Relaxed structures: MgSr on amorphous Al2O3

The learned potential PET-MAD made the oxide and the electrode by melting and quenching. DFT then relaxed the atoms toward forces of 0.1 eV/Å.

A periodic stack of oxide and electrode (Al58Mg16O87Sr15), relaxed in r2SCAN:
176
Lattice="10.5 0 0 0 10.5 0 0 0 27.4068" pbc="T T T"
Al 2.372 5.976 0.014
O 9.032 5.517 0.192
O 4.382 10.007 0.243
O 0.739 6.529 0.274
Al 1.5 2.76 0.354
O 6.381 6.475 0.395
O 8.775 8.104 0.449
Al 8.366 9.937 0.44
Al 4.645 1.125 0.642
O 3.27 2.287 0.597
O 0.058 3.697 1
O 1.795 9.377 1.002
Al 5.064 5.534 1.128
O 0.664 1.247 1.195
Al 7.338 7.592 1.323
Al 10.372 5.413 1.546
O 3.428 5.984 1.485
O 6.897 9.232 1.493
Al 9.227 2.216 1.733
O 8.578 0.491 1.9
O 5.79 1.237 1.98
O 7.849 3.269 2.398
O 5.748 4.746 2.508
O 1.066 5.984 2.812
Al 2.04 9.242 2.76
Al 6.869 10.419 2.761
Al 0.64 0.791 2.872
O 7.203 6.84 2.903
Al 7.576 4.982 3.047
O 9.291 5.408 3.034
Al 6.44 2.432 3.106
Al 2.759 6.269 3.102
O 2.366 0.482 3.336
O 10.245 2.184 3.397
O 2.884 7.951 3.439
O 0.326 9.597 3.367
O 3.229 4.83 4.04
O 5.936 9.267 4.028
O 7.194 1.115 4.095
O 5.144 2.923 4.178
Al 5.052 4.715 4.196
Al 10.481 6.03 4.215
Al 6.344 7.546 4.247
O 7.018 4.634 4.725
O 5.003 6.48 4.702
Al 0.044 2.947 4.978
Al 2.499 0.884 5.069
Al 0.095 9.218 5.1
O 10.413 7.464 5.222
O 1.741 2.468 5.329
O 0.533 4.664 5.251
O 4.206 0.798 5.6
Al 2.479 4.283 5.598
Al 5.23 9.838 5.598
Al 7.853 1.087 5.748
O 7.291 7.548 5.717
Al 5.003 2.377 5.847
O 9.015 2.594 5.804
O 1.588 10.014 5.787
O 9.129 10.043 5.768
Al 7.711 3.818 6.152
Al 4.167 6.862 6.285
O 4.087 8.659 6.283
O 3.96 3.616 6.421
O 6.649 2.406 6.475
O 2.701 5.882 6.512
O 6.727 10.246 6.481
Al 7.955 8.963 6.572
Al 2.511 9.262 7.234
Al 7.093 6.597 7.294
O 7.982 5.059 7.367
Sr 0.495 6.377 7.519
O 5.375 6.357 7.46
O 8.037 7.969 8.024
Sr 4.027 4.646 8.653
Mg 0.894 2.374 9.678
Sr 8.333 4.332 9.78
Sr 7.998 8.92 10.227
Sr 2.198 9.053 10.416
Mg 1.387 5.519 11.129
Mg 7.135 1.849 12.034
Mg 10.2 0.532 12.212
Mg 5.238 9.903 12.327
Sr 3.389 2.487 12.373
Sr 5.131 6.25 12.414
Mg 10.027 3.497 12.781
Sr 9.277 6.805 13.525
Sr 2.464 8.896 14.327
Mg 1.907 5.273 14.409
Mg 7.464 3.476 14.69
Sr 7.834 10.336 14.992
Sr 0.861 1.787 15.439
Mg 4.679 4.485 15.44
Mg 4.619 1.29 15.493
Mg 6.931 6.491 16.616
Mg 9.677 4.475 16.783
Mg 3.839 7.273 17.166
Mg 2.79 10.464 17.667
Sr 10.222 8.162 17.775
Mg 5.889 9.399 17.89
Sr 6.83 2.43 18.291
Sr 2.758 3.914 18.287
Mg 10.448 1.726 18.886
O 4.806 4.635 19.943
O 2.099 5.742 19.883
O 9.916 7.27 20.058
O 5.707 1.602 20.263
O 7.478 3.67 20.528
Al 6.38 5.044 20.624
O 6.987 6.651 20.637
Al 6.586 0.102 20.782
Al 3.597 5.569 20.784
Al 0.635 6.184 20.764
Sr 2.71 8.963 20.813
Al 9.297 3.407 20.939
Al 8.473 7.589 21.016
O 7.446 9.034 21.119
O 4.261 7.082 21.376
Al 5.861 7.997 21.456
Al 6.122 2.651 21.604
O 10.366 4.823 21.583
O 5.109 9.729 21.657
O 1.328 7.199 22.106
O 7.196 1.275 22.206
O 3.009 4.759 22.325
O 5.971 4.425 22.356
O 8.969 7.224 22.714
O 4.559 2.111 22.773
O 9.145 3.18 22.786
Al 4.389 0.272 22.862
O 2.697 10.436 22.981
O 6.293 7.369 23.069
Al 3.096 3.244 23.279
Al 2.545 6.295 23.268
Al 0.035 4.282 23.366
Al 8.266 1.843 23.469
Al 5.77 5.732 23.512
O 1.353 2.953 23.58
Al 0.026 7.281 23.586
O 0.939 5.753 24.021
O 0.306 9.037 24.002
Al 7.802 7.423 24.119
O 2.875 7.932 24.064
Al 2.009 9.451 24.229
O 9.608 1.013 24.339
O 4.185 5.886 24.285
O 5.17 0.223 24.468
O 7.848 9.209 24.551
Al 5.261 1.981 24.719
O 7.033 2.168 24.699
O 6.981 5.889 24.843
Al 0.342 2.228 24.879
O 3.855 3.077 24.899
Al 9.48 9.819 24.925
O 9.984 3.743 25.225
O 9.413 7.21 25.169
Al 4.151 7.404 25.173
Al 6.336 9.73 25.416
O 5.54 8.242 25.636
O 2.099 9.825 25.948
O 1.178 1.733 26.297
Al 6.566 5.332 26.433
Al 7.24 2.056 26.53
O 7.214 0.2 26.64
O 5.361 2.067 26.635
O 7.387 3.861 26.605
Al 3.854 3.394 26.652
O 3.204 7.341 26.674
O 9.858 10.008 26.661
Al 9.175 3.891 26.819
Al 9.716 6.992 26.867
O 2.282 4.282 26.952
O 4.913 4.767 26.953
Al 0.946 0.108 27.181
Al 3.073 9.039 27.226
O 8.846 2.187 27.356

A periodic stack of oxide and electrode (Al58Mg16O87Sr15), relaxed in r2SCAN:
176
Lattice="10.5 0 0 0 10.5 0 0 0 26.7507" pbc="T T T"
O 7.486 5.203 -0.001
Al 8.091 6.946 0.164
O 1.99 10.122 0.346
O 2.176 2.117 0.428
O 6.903 2.763 0.376
O 6.457 7.662 0.584
Al 8.072 1.455 0.725
Al 1.951 8.029 0.697
Al 0.082 10.101 0.778
O 3.808 8.145 0.955
O 10.376 3.299 1.214
O 4.857 3.833 1.342
Al 6.671 4.417 1.392
Al 1.075 4.773 1.369
O 1.984 6.416 1.503
O 0.426 8.495 1.612
Al 2.15 0.995 1.744
O 10.136 5.475 2.237
O 0.567 0.604 2.294
O 8.396 0.865 2.283
Al 7.123 7.46 2.346
Al 9.421 3.881 2.56
O 6.394 5.815 2.589
Al 9.974 7.244 2.553
Al 3.788 3.527 2.734
O 7.689 3.811 2.691
Al 4.269 8.254 2.666
O 2.235 4.37 2.799
O 3.388 1.723 2.856
Al 2.235 6.134 3.212
O 5.94 8.589 3.182
Al 9.709 1.026 3.408
O 8.494 7.608 3.53
O 3.398 9.54 3.59
O 3.768 6.855 3.747
O 9.777 2.791 3.92
O 0.855 6.962 3.929
Al 3.954 0.668 4.135
Al 6.907 4.811 4.106
O 4.622 3.959 4.21
O 5.649 0.58 4.72
O 9.72 10.49 4.748
O 8.663 5.259 4.837
Al 6.105 9.326 4.824
O 7.132 3.316 5.243
O 6.462 6.298 5.174
Al 8.179 7.035 5.208
Al 8.935 3.564 5.298
Al 4.76 6.698 5.308
Al 3.04 9.116 5.425
O 3.063 0.391 5.662
Al 0.673 6.993 5.692
O 4.716 8.478 5.675
Al 3.852 3.926 5.816
O 7.472 8.866 5.78
Al 6.255 1.921 5.874
O 9.631 7.751 6.034
Al 9.173 9.523 6.02
O 2.299 3.12 6.254
O 1.963 8.085 6.256
O 4.065 5.553 6.433
O 0.911 5.483 6.505
O 4.698 2.491 6.55
O 9.763 2.988 6.712
Al 3.09 1.648 6.939
O 7.291 1.257 7.06
Al 0.864 3.841 7.236
O 9.403 10.357 7.56
Al 8.904 1.684 7.797
Sr 2.458 6.414 8.26
O 2.704 1.063 8.475
Sr 7.037 9.743 8.563
Sr 6.345 4.857 8.745
Sr 0.737 10.366 9.172
Sr 3.375 2.356 10.358
Sr 9.942 3.847 10.389
Mg 8.386 7.23 10.896
Mg 4.441 6.891 11.156
Mg 6.86 2.065 11.5
Mg 5.525 9.609 11.89
Mg 8.63 10.166 12.041
Mg 6.63 5.068 12.516
Mg 0.568 1.522 12.618
Sr 0.999 8.19 12.742
Sr 2.643 4.8 13.668
Mg 9.591 5.289 13.685
Mg 7.87 7.822 13.93
Mg 8.485 2.47 14.16
Mg 5.538 2.971 14.428
Mg 6.589 0.055 14.522
Mg 4.697 7.757 14.473
Sr 2.869 0.778 15.164
Mg 9.662 10.22 15.332
Mg 7.125 5.246 15.731
Mg 10.304 7.057 16.179
Sr 10.284 3.624 17.323
Sr 6.658 1.85 17.477
Sr 6.902 8.373 17.466
Sr 3.897 4.516 17.799
Sr 2.548 8.579 18.147
Al 2.387 1.393 18.656
O 4.262 1.5 19.061
O 6.816 10.486 19.125
O 1.55 10.411 19.285
O 7.788 8.119 19.698
Al 5.235 0.223 19.843
Al 8.669 2.535 19.948
O 4.271 9.305 19.941
O 10.123 3.607 19.972
O 9.397 0.843 20.065
O 4.579 4.074 20.203
Al 8.203 9.869 20.159
O 2.264 2.317 20.272
Al 0.365 10.443 20.54
Al 4.028 2.468 20.715
Sr 0.087 6.536 20.815
O 5.222 6.961 20.762
Al 1.026 3.343 20.94
Al 7.032 7.152 20.89
O 9.791 9.089 21.068
Al 5.297 5.258 21.198
O 7.077 5.354 21.224
O 5.329 1.29 21.325
Al 4.059 8.224 21.27
O 1.827 4.847 21.354
O 2.317 7.964 21.538
O 7.845 2.699 21.829
O 7.6 10.277 21.812
O 1.171 0.078 22.176
Al 6.857 1.274 22.284
Al 7.949 4.379 22.427
O 7.62 7.729 22.417
O 3.652 2.943 22.525
O 0.552 2.774 22.601
Al 2.944 4.597 22.655
O 9.539 5.061 22.703
Al 1.392 8.867 22.746
O 4.92 8.777 22.787
Al 8.83 9.216 22.757
O 4.56 5.344 22.854
Al 0.53 1.198 23.412
O 10.349 8.2 23.406
Al 0.22 4.191 23.638
O 9.511 0.373 23.725
Al 6.484 8.203 23.698
Al 4.519 2.191 23.848
O 6.084 1.27 23.942
O 7.138 4.591 24.026
O 1.827 4.993 23.983
Al 3.885 9.521 24.013
O 2.318 8.954 24.182
O 3.559 0.755 24.278
O 7.744 9.268 24.324
Al 5.378 5.28 24.506
O 6.08 6.91 24.796
O 1.233 1.681 24.967
O 4.811 3.53 25.059
O 9.808 3.74 25.12
Al 10.381 7.769 25.134
Al 8.419 4.886 25.254
O 5.044 9.204 25.336
Al 8.822 10.391 25.301
O 9.099 6.568 25.434
Al 5.863 0.275 25.527
Al 2.29 5.698 25.586
O 4.019 6.085 25.684
Al 2.65 0.958 25.877
O 1.39 7.221 25.897
O 9.917 9.204 26.06
O 7.384 0.289 26.329
Al 5.021 7.568 26.279
Al 0.485 2.733 26.355
O 4.606 1.175 26.472
O 1.512 4.428 26.47
O 9.709 1.131 26.618
Al 5.176 2.813 26.681

A periodic stack of oxide and electrode (Al58Mg16O87Sr15), relaxed in r2SCAN:
176
Lattice="10.5 0 0 0 10.5 0 0 0 27.0772" pbc="T T T"
O 8.521 8.098 0.292
O 0.856 0.853 0.577
O 5.915 7.194 0.593
O 6.474 10.378 0.597
O 8.563 2.02 0.781
Al 6.654 5.652 0.852
Al 9.58 6.868 1.016
Al 6.871 8.61 0.971
Al 2.526 1.002 1.298
Al 3.587 5.848 1.267
O 5.103 4.786 1.466
Al 1.987 8.479 1.54
Al 10.081 1.595 1.595
Al 7.379 1.004 1.776
O 8.176 6.021 1.913
O 0.592 7.391 1.939
O 3.238 2.405 2.08
O 3.349 7.484 2.184
O 6.171 2.094 2.347
O 2.377 4.966 2.312
Al 4.868 3.198 2.423
O 2.234 10.065 2.378
O 8.983 0.618 2.687
O 0.484 2.677 2.677
O 7.006 8.93 2.665
Al 1.247 6.069 3.076
Al 2.357 3.19 3.426
O 10.249 5.317 3.492
Al 8.534 5.64 3.583
Al 3.631 7.665 3.938
O 4.145 3.733 3.996
Al 10.199 3.517 4.098
Al 2.026 10.38 4.122
Al 6.718 8.222 4.166
O 8.347 4.035 4.343
Al 9.273 0.493 4.438
O 2.096 6.825 4.448
O 2.656 1.462 4.497
O 5.245 7.195 4.492
O 8.024 7.004 4.591
O 3.257 9.224 4.742
O 0.379 9.952 4.738
O 1.373 3.87 4.793
O 9.975 2.013 5.078
O 6.41 9.425 5.413
Al 4.417 4.232 5.646
Al 6.988 0.586 5.883
Al 3.78 1.541 5.904
O 5.525 1.622 5.912
Al 7.714 4.05 6.032
O 6.045 4.78 6.062
O 3.744 5.826 6.213
Al 2.09 6.583 6.239
Al 5.343 6.599 6.287
Al 8.434 6.918 6.359
Al 0.23 9.271 6.42
Al 1.635 3.785 6.54
O 3.334 3.16 6.581
Al 3.259 9.207 6.566
O 8.744 5.272 6.746
O 1.75 8.295 6.749
Al 9.75 1.827 6.85
O 9.488 8.165 6.85
O 3.158 0.346 7.035
O 8.092 2.565 6.955
O 6.837 7.29 6.996
O 1.272 5.388 7.126
O 4.575 8.211 7.08
Al 6.192 8.936 7.14
O 10.338 0.212 7.38
O 0.544 2.833 7.503
O 6.949 10.415 7.67
Sr 6.37 2.157 8.741
Sr 10 4.808 8.794
Sr 1.809 1.237 8.974
Sr 8.905 9.418 9.09
Mg 6.86 6.428 10.596
Sr 3.311 6.041 10.807
Mg 9.114 1.719 11.164
Mg 1.62 9.029 11.292
Mg 3.871 2.633 11.58
Mg 9.969 6.959 11.577
Sr 5.494 9.872 11.721
Mg 0.944 3.714 11.926
Mg 8.517 4.488 12.306
Mg 9.037 9.723 12.972
Mg 5.675 4.55 13.227
Mg 7.431 7.221 13.544
Sr 1.644 0.705 13.875
Mg 8.009 1.917 14.092
Mg 2.905 4.135 14.351
Mg 4.905 1.687 14.488
Sr 4.133 7.527 14.605
Mg 0.018 3.558 14.871
Sr 0.209 7.193 15.143
Mg 7.898 4.907 15.352
Mg 6.671 9.848 15.364
Sr 9.585 0.477 17.042
Sr 6.446 2.648 17.368
Sr 3.294 10.099 17.673
Sr 3.299 5.49 17.943
Sr 7.101 7.116 17.929
O 8.537 2.212 18.347
Sr 10.019 4.136 18.269
Al 8.681 9.652 19.816
Al 8.323 1.864 20.049
O 9.362 5.786 20.028
O 10.371 8.696 19.988
O 2.548 9.493 20.018
O 6.958 3.24 20.336
O 6.672 5.906 20.312
O 3.146 6.271 20.287
O 7.336 0.396 20.54
O 4.742 1.157 20.48
Al 0.863 10.097 20.52
O 1.419 1.543 20.633
Al 3.393 8.05 20.626
O 5.227 8.584 20.559
O 9.367 3.16 20.816
Al 8.022 4.77 20.771
Al 9.678 7.344 20.803
O 3.669 3.398 20.883
Al 5.41 2.805 20.984
O 8.08 8.214 20.962
Al 5.763 10.279 21.049
Al 3.108 1.63 21.054
Al 6.508 7.421 21.112
Al 2.873 4.932 21.438
Al 0.413 2.746 21.521
O 1.128 4.446 21.784
O 0.173 7.118 22.316
O 0.926 9.803 22.315
O 3.076 7.844 22.384
O 8.482 5.317 22.491
O 3.102 1.075 22.744
O 5.524 2.61 22.729
Al 10.337 5.434 22.713
O 6.06 7.163 22.822
O 5.52 10.225 22.783
O 3.854 5.194 22.964
O 0.45 2.134 23.171
Al 1.435 8.23 23.192
Al 4.297 6.901 23.318
Al 1.547 0.53 23.475
Al 4.692 1.212 23.617
Al 7.292 6.08 23.68
Al 4.942 3.941 23.808
O 6.186 4.961 24.341
Al 5.651 9.245 24.318
O 0.087 4.886 24.369
O 1.994 9.473 24.515
O 4.013 2.7 24.647
O 1.748 6.96 24.601
Al 0.336 3.005 24.761
O 4.396 7.95 24.751
O 8.505 6.629 24.868
O 7.17 8.953 24.97
O 4.948 0.182 25.077
O 1.415 1.309 25.195
O 9.236 3.25 25.512
O 10.03 9.412 25.538
Al 2.813 7.986 25.627
Al 8.647 8.383 25.575
Al 9.132 5.125 25.685
Al 2.795 2.354 25.818
O 1.707 3.76 25.824
Al 1.408 5.591 25.781
Al 0.984 10.17 26.051
O 6.312 2.287 26.253
Al 5.407 0.891 26.611
Al 7.829 2.958 26.56
O 7.689 4.735 26.799
O 10.35 5.875 26.791
O 2.81 6.328 26.783
O 3.604 1.239 26.982
O 2.116 8.999 26.96

A periodic stack of oxide and electrode (Al58Mg16O87Sr15), relaxed in r2SCAN:
176
Lattice="10.5 0 0 0 10.5 0 0 0 26.4658" pbc="T T T"
Al 7.701 6.825 0.035
O 5.091 3.26 0.139
O 8.18 0.41 0.216
O 5.911 6.592 0.163
Al 4.913 5.099 0.402
O 3.584 8.409 0.59
O 3.16 5.317 0.846
O 4.485 0.82 0.912
Al 6.61 3.16 1.038
Al 1.956 7.555 1.068
Al 5.199 7.947 1.131
O 6.643 9.042 1.08
Al 0.734 2.03 1.236
O 0.513 6.168 1.349
Al 3.017 10.125 1.401
O 8.603 7.289 1.489
Al 8.369 0.912 1.841
O 1.443 3.488 1.774
O 6.128 4.665 1.861
O 1.358 9.104 1.881
O 2.074 1.108 1.968
O 6.83 1.778 2.125
O 9.779 1.899 2.289
Al 1.879 5.155 2.346
Al 7.91 8.618 2.326
O 9.034 9.929 2.483
Al 5.267 0.837 2.598
Al 9.704 6.276 2.724
O 2.516 6.889 2.694
O 4.327 9.725 2.745
O 5.386 7.25 2.763
Al 2.602 2.555 2.994
Al 0.12 9.258 3.201
O 3.121 4.241 3.321
Al 6.329 5.728 3.293
O 4.224 1.894 3.618
O 8.107 5.849 3.639
O 0.474 5.329 3.729
O 9.849 7.769 3.738
Al 5.547 8.88 3.809
O 7.248 8.349 3.937
O 6.295 0.133 4.012
Al 10.264 1.688 3.972
Al 2.978 7.431 4.245
O 1.372 2.288 4.304
O 10.469 10.493 4.504
Al 3.853 4.641 4.819
O 5.42 5.339 4.756
Al 8.35 7.263 4.892
O 8.839 2.189 4.953
O 1.84 8.602 5.01
O 4.365 8.402 5.075
Al 7.33 0.966 5.24
O 2.761 5.988 5.327
Al 4.446 1.84 5.413
Al 0.968 5.436 5.42
O 3.452 3.263 5.871
Al 3.183 9.528 5.888
O 3.111 0.765 5.99
Al 1.832 2.367 6.046
O 6.039 1.786 6.077
Al 10.014 0.017 6.247
O 0.683 3.899 6.269
Al 9.641 2.952 6.43
O 8.268 0.102 6.485
O 0.293 1.547 6.724
O 0.5 6.519 6.718
Al 1.249 8.059 6.692
Sr 4.899 6.769 7.11
O 0.165 9.29 7.282
O 2.814 8.631 7.361
O 8.632 3.567 7.662
Sr 8.608 8.162 8.07
Sr 7.078 1.622 8.337
Al 7.498 4.862 8.598
Sr 0.219 4.884 8.864
Sr 1.949 9.961 9.278
Mg 4.779 4.083 9.447
Mg 2.872 6.382 10.769
Mg 2.388 2.847 10.997
Mg 5.076 1.217 11.2
Sr 6.49 6.992 11.154
Mg 7.435 3.484 11.27
Mg 10.326 7.589 11.471
Mg 8.02 10.422 11.716
Mg 10.195 2.282 12.364
Mg 4.698 4.116 12.521
Mg 1.084 5.069 13.002
Sr 3.062 9.705 13.539
Mg 7.686 5.343 14.074
Mg 2.458 2.749 14.505
Mg 9.791 0.329 14.612
Sr 6.507 1.882 14.558
Mg 6.781 8.65 14.756
Sr 4.16 5.986 15.318
Mg 9.953 3.365 15.401
Sr 10.228 7.493 15.374
Sr 1.544 0.751 17.323
Mg 4.379 2.79 17.342
Sr 7.377 5.244 17.738
Sr 1.348 4.947 18.019
Sr 8.197 10.12 17.987
Sr 4.341 8.621 18.687
Al 9.787 7.438 18.928
O 9.42 5.638 19.023
O 10.437 0.183 19.329
O 2.663 10.305 19.473
O 7.899 1.356 19.79
Al 3.694 1.432 19.943
O 8.547 8.355 19.87
O 0.884 7.786 19.958
Al 1.133 9.565 19.985
Al 9.544 1.298 20.332
O 5.143 2.735 20.271
Al 9.487 4.53 20.38
O 5.796 7.611 20.355
O 10.328 2.88 20.529
Al 6.834 2.475 20.601
O 7.706 4.024 20.577
O 0.945 5.17 20.617
O 2.771 2.85 20.776
O 3.397 5.599 21.109
Al 1.927 6.72 21.067
Al 7.324 8.107 21.062
Al 4.24 3.984 21.22
O 3.32 8.035 21.212
Al 1.311 3.569 21.291
Al 4.739 6.788 21.526
O 4.018 0.581 21.742
O 5.672 5.125 21.736
O 1.352 9.904 21.724
O 9.322 0.561 21.986
O 9.269 5.142 21.994
Al 3.098 9.589 22.014
Al 7.476 5.2 22.131
O 6.589 1.69 22.26
O 7.545 6.968 22.392
O 6.94 9.313 22.385
Al 7.668 0.366 22.693
O 1.24 6.928 22.799
Al 0.252 0.082 22.869
Al 4.871 1.693 22.887
O 4.434 3.402 22.951
O 1.119 4.005 22.988
Al 0.127 5.533 22.983
O 5.127 6.926 23.324
Al 5.229 5.003 23.634
Al 6.589 7.958 23.69
O 3.005 9.049 23.748
O 1.063 1.357 23.775
O 7.044 4.691 23.886
Al 1.504 8.064 24.168
O 0.388 9.49 24.29
O 7.982 0.398 24.393
O 9.72 5.79 24.411
O 4.556 1.022 24.513
Al 0.821 3.034 24.472
O 9.491 2.965 24.451
O 5.681 9.201 24.939
Al 8.464 4.369 24.966
Al 4.04 9.809 24.99
O 4.209 5.072 25.089
Al 1.128 0.338 25.244
O 7.785 8.013 25.165
Al 8.725 1.653 25.477
O 2.584 2.701 25.554
O 0.995 4.504 25.59
Al 2.713 4.454 25.827
O 1.303 7.308 25.762
Al 7.249 9.682 25.754
Al 4.099 1.907 26.014
Al 0.005 5.918 26.036
O 2.615 10.415 25.993
O 0.08 1.396 26.195
O 7.781 3.007 26.205
O 8.699 5.38 26.443

A periodic stack of oxide and electrode (Al58Mg16O87Sr15), relaxed in r2SCAN:
176
Lattice="10.5 0 0 0 10.5 0 0 0 25.5645" pbc="T T T"
O 10.282 10.141 0.013
O 7.746 8.374 0.163
Al 10.065 3.321 0.516
O 2.143 5.923 0.542
Al 0.483 6.338 0.749
O 7.119 5.617 0.848
O 1.389 3.264 1.139
O 4.437 1.719 1.23
O 4.334 4.577 1.25
O 9.283 1.891 1.383
O 10.025 4.946 1.404
O 2.714 9.575 1.449
O 6.766 3.114 1.549
O 6.883 0.215 1.592
Al 5.088 10.411 1.558
Al 10.16 0.337 1.665
Al 7.468 8.999 1.856
Al 3.037 5.534 1.992
O 0.503 7.676 1.966
O 5.674 8.639 2
Al 7.657 1.697 2.09
Al 5.068 3.152 2.075
O 1.102 1.037 2.297
O 9.176 9.57 2.438
Al 2.044 8.342 2.498
Al 7.161 5.868 2.606
O 3.308 7.16 2.747
Al 1.522 2.879 2.849
O 7.981 7.442 2.761
Al 2.597 0.377 2.993
Al 9.726 4.71 3.138
O 4.376 0.154 3.236
Al 9.646 7.902 3.219
Al 4.937 7.686 3.269
O 2.315 4.675 3.399
O 8.022 4.56 3.453
O 5.667 6.079 3.515
O 0.018 3.271 3.727
O 7.696 1.71 3.825
O 5.461 3.405 3.777
O 10.143 6.193 3.847
O 2.618 1.984 3.879
O 1.826 9.461 3.881
Al 7.29 3.322 4.572
O 5.015 8.667 4.754
Al 5.025 4.765 4.869
O 10.087 8.304 4.949
Al 4.92 10.485 4.922
O 10.079 0.589 4.982
Al 10.236 2.306 5.205
Al 2.474 5.185 5.189
Al 0.626 9.689 5.236
O 3.947 6.196 5.408
Al 8.068 0.748 5.536
Al 2.748 2.252 5.625
Al 10.173 6.61 5.554
O 3.55 3.823 5.703
O 6.257 0.698 5.794
O 8.61 2.699 5.838
O 6.472 4.405 5.845
O 3.559 0.675 5.929
O 1.214 5.936 6.149
Al 4.8 7.572 6.135
O 1.113 2.602 6.246
O 8.927 5.859 6.438
O 6.322 7.115 6.79
O 1.397 9.6 6.805
Al 7.283 5.647 7.105
O 3.977 8.618 7.254
Al 3.045 10.173 7.384
Sr 6.177 2.633 7.753
Sr 10.146 4.27 7.88
Sr 6.623 9.127 8.145
Sr 2.115 7.296 8.259
Sr 10.462 0.322 8.463
Mg 3.417 0.522 10.052
Mg 9.624 7.875 10.272
Mg 3.477 4.546 10.61
Sr 7.104 5.534 10.695
Mg 8.842 2.484 10.999
Mg 5.593 2.328 11.143
Mg 0.479 5.352 11.13
Mg 1.362 2.528 11.298
Mg 0.686 10.155 11.894
Sr 7.433 9.895 12.143
Sr 3.41 7.829 12.287
Mg 10.216 7.613 13.409
Mg 4.892 4.695 13.454
Mg 7.184 2.555 13.599
Mg 10.119 1.827 13.816
Mg 1.889 4.729 13.771
Mg 9.304 4.753 13.751
Sr 3.652 1.337 13.975
Mg 7.087 7.059 14.381
Mg 0.973 9.919 15.236
Sr 3.761 7.416 16.403
Sr 7.738 10.38 16.353
Sr 6.839 4.216 16.547
Sr 0.792 2.993 16.936
Sr 10.101 6.936 17.007
Al 3.85 4.382 18.12
O 2.854 2.926 18.505
Sr 4.176 0.611 18.61
O 3.452 8.489 18.799
O 7.044 10.14 18.821
Al 8.937 4.24 18.893
O 7.212 4.791 18.862
O 8.907 7.815 19.081
O 0.894 6.942 19.2
O 8.44 2.396 19.254
O 0.236 3.419 19.491
Al 7.444 8.571 19.546
O 6.038 7.418 19.595
Al 7.314 1.13 19.795
O 4.406 4.966 19.784
Al 6.058 5.6 19.788
O 0.864 1.094 19.876
Al 2.184 7.809 19.851
Al 1.887 2.793 19.956
Al 9.956 6.962 20.189
Al 4.547 8.169 20.157
Al 9.82 1.864 20.276
O 5.775 1.676 20.37
O 9.417 5.311 20.404
O 8.688 0.511 20.872
O 2.98 1.612 20.924
O 4.774 9.71 20.899
O 3.403 7.008 20.965
O 1.714 9.086 21.001
O 1.988 4.283 21.118
Al 1.742 0.343 21.169
Al 0.177 4.358 21.264
O 7.679 8.492 21.366
Al 3.528 5.158 21.473
Al 4.562 2.037 21.569
O 6.416 5.71 21.584
O 10.181 2.715 21.792
O 0.007 7.276 21.949
O 4.688 3.716 22.017
Al 8.456 9.907 22.211
Al 6.789 7.283 22.298
Al 5.302 9.949 22.543
O 7.566 3.083 22.622
Al 6.254 4.25 22.612
Al 0.931 8.761 22.628
O 0.955 0.114 22.725
O 5.34 8.159 22.918
O 4.612 1.034 23.05
O 10.066 4.848 22.962
O 6.951 10.456 22.964
Al 9.392 3.18 23.34
O 3.559 5.719 23.289
Al 9.597 6.468 23.326
O 9.562 9.073 23.32
Al 7.357 1.563 23.571
O 9.071 1.268 23.695
O 7.792 6.754 23.657
Al 3.914 7.391 23.759
O 2.514 8.578 23.935
Al 0.257 0.817 24.207
O 5.969 4.658 24.316
O 0.42 2.674 24.52
O 3.614 3.174 24.673
O 6.362 2.151 24.837
O 2.057 0.86 24.947
Al 4.676 1.607 24.878
Al 4.239 4.951 24.882
O 10.176 7.101 24.923
O 8.696 3.709 24.986
Al 9.347 8.719 25.04
O 4.914 6.83 25.144
Al 2.077 2.601 25.238
Al 6.737 6.885 25.236
Al 2.868 9.829 25.256
O 4.593 10.271 25.313
Al 7.041 3.888 25.541
